Relaxed surfaces of Th4La3N7 (R3)

Miller indices refer to the conventional cell with roughly a = 9.8 Å, c = 9.0 Å. A slab's termination, or an adsorbate's site, needn't be the most stable one. Unless it was free, the lattice is the bulk crystal's, which may come from another functional.

A (12-32) slab (12 La, 28 N and 16 Th atoms), relaxed in r2SCAN with the first 28 atoms held:
56
Lattice="8.2526 0 0 1.6478 11.5516 0 0 0 23.7042" pbc="T T F"
N 7.503 2.342 10.431
N 2.525 9.045 10.429
Th 4.98 1.639 10.543
Th 1.678 3.28 10.538
La 6.647 4.927 10.534
Th 3.334 6.587 10.534
N 7.542 10.854 10.544
N 2.492 0.92 10.554
N 0.979 5.698 10.637
N 5.707 7.362 10.56
La 8.281 8.223 10.551
La 4.991 9.894 10.551
Th 1.709 11.521 10.563
N 4.055 4.071 10.665
N 5.004 1.619 13.039
N 3.376 6.467 13.04
Th 5.804 7.405 13.148
La 2.521 9.052 13.143
Th 7.461 10.712 13.144
La 2.507 0.796 13.161
La 7.469 2.468 13.16
N 1.767 3.427 13.153
Th 4.188 4.094 13.172
N 6.619 5.045 13.163
Th 0.854 5.764 13.152
N 5.105 9.823 13.246
N 9.833 11.487 13.17
N 8.182 8.196 13.275
La 2.532 0.821 8.028
Th 7.448 2.479 7.99
La 4.186 4.108 8.031
N 6.668 4.805 7.975
La 0.825 5.736 8.039
N 8.316 8.431 8.002
Th 2.531 9.057 8.026
N 5.078 9.687 8.005
Th 7.463 10.679 8.047
N 5.136 1.577 8.118
N 1.497 3.211 8.143
N 3.485 6.833 8.116
Th 5.836 7.418 8.083
N 9.809 11.431 8.159
La 4.98 1.636 15.63
N 4.006 4.031 15.592
N 0.888 5.75 15.567
N 5.93 7.636 15.577
N 7.499 10.499 15.558
Th 0.052 0.002 15.66
N 2.324 0.78 15.711
N 7.682 2.398 15.691
Th 1.688 3.263 15.671
La 6.648 4.891 15.686
La 3.34 6.579 15.671
Th 8.286 8.237 15.681
N 2.539 9.234 15.685
Th 4.965 9.892 15.653

A (02-21) slab (9 La, 21 N and 12 Th atoms), relaxed in r2SCAN with the first 16 atoms held:
42
Lattice="8.2526 0 0 -2.4785 7.8716 0 0 0 26.8167" pbc="T T F"
La 0.864 6.296 11.338
N 3.415 7.203 11.649
Th -2.417 7.827 11.888
N 2.492 0.855 12.195
Th 4.98 1.537 12.423
N 7.503 2.237 12.55
Th 1.678 3.086 12.963
N 4.055 3.791 13.345
La 6.647 4.642 13.505
N 0.979 5.335 13.857
Th 3.334 6.208 14.055
N 5.707 6.93 14.337
La 0.028 7.745 14.614
N 5.004 0.69 14.771
La 7.469 1.451 15.167
N 1.767 2.359 15.479
Th 1.701 4.97 8.142
N -0.484 4.457 8.209
N 4.068 5.876 8.614
Th -1.754 6.288 8.6
N 1.068 7.001 8.9
Th 5.824 0.096 9.22
N -0.03 0.626 9.592
La 2.552 1.513 9.729
N 5.109 2.202 10.137
Th -0.773 3.161 10.126
N 1.647 3.913 10.25
La 4.153 4.646 10.798
N -1.653 5.538 10.786
Th 4.222 3.037 15.707
N 6.654 3.885 16.249
Th 0.826 4.627 16.278
N 3.327 5.254 16.622
Th 5.791 6.223 16.773
N -0.17 6.903 16.966
La 2.518 7.756 17.214
N 7.634 0.69 17.526
Th 1.742 1.295 17.759
N 4.016 2.3 18.017
N 1.021 3.427 18.357
La 6.822 2.8 18.453
La 3.171 4.268 18.943

A (10-11) slab (6 La, 14 N and 8 Th atoms), relaxed in r2SCAN with the first 10 atoms held:
28
Lattice="6.3915 0 0 -1.0638 6.3024 0 0 0 27.5234" pbc="T T F"
Th 0.04 0.047 11.774
N 4.243 4.13 12.115
La 3.213 1.661 12.634
N 1.155 5.576 12.985
La 0.024 3.262 13.528
N 5.306 0.83 13.995
Th 3.221 4.889 14.388
N 2.232 2.64 14.95
La 1.104 0.211 15.275
N 5.257 4.112 15.844
N -0.044 1.75 8.252
Th 4.438 5.999 8.313
La 2.13 1.672 8.939
N 3.402 3.941 9.028
N -0.214 5.415 9.701
Th 5.369 2.999 9.96
N 4.414 0.573 10.206
Th 2.143 4.742 10.834
N 1.152 2.41 11.082
Th 4.298 1.798 16.141
N 2.176 5.727 16.698
Th 1.132 3.379 17.062
N -0.009 1.208 17.725
Th 4.3 5.073 17.849
N 3.416 2.765 18.177
La 2.07 0.225 18.792
N -0.111 4.292 18.838
La 5.239 2.321 19.654

A (11-20) slab (9 La, 21 N and 12 Th atoms), relaxed in r2SCAN with the first 18 atoms held:
42
Lattice="6.3915 0 0 -2.1276 7.9736 0 0 0 30.9991" pbc="T T F"
N 0.999 1.175 12.634
Th 3.221 5.161 12.701
La 0.024 3.466 13.417
N 2.303 7.377 13.438
La 3.213 1.761 14.091
N -1.135 5.797 14.224
Th 0.04 0.074 14.798
N 2.232 4.174 14.798
Th 1.082 6.305 15.494
N 5.306 2.29 15.596
N 2.219 0.523 16.163
Th 4.284 4.592 16.198
N 3.179 6.908 16.732
La 1.104 2.889 16.885
N -0.065 5.162 17.515
Th 4.285 1.174 17.582
N 3.367 3.39 18.319
La -1.04 7.453 18.298
Th 4.629 1.557 8.007
N 3.535 3.306 8.83
La 2.317 5.741 9.171
N -0.17 1.998 9.486
N 3.72 0.346 9.61
Th -1.01 4.169 10.108
Th 2.162 2.262 10.501
N 4.008 6.213 10.688
N 1.273 4.518 11.056
Th 5.375 0.595 11.352
N 4.244 2.935 11.819
La 0.038 6.872 12.041
La 2.147 5.737 18.962
N -0.087 1.759 19.093
Th -1.039 4.079 19.687
N 3.19 0.166 19.864
N 4.575 6.412 20.433
Th 2.215 2.415 20.523
Th 5.393 0.53 20.932
N 0.724 4.352 21.256
N 4.486 2.664 21.475
La -0.053 6.921 21.767
N 0.89 1.304 22.103
La -0.205 3.164 23.017
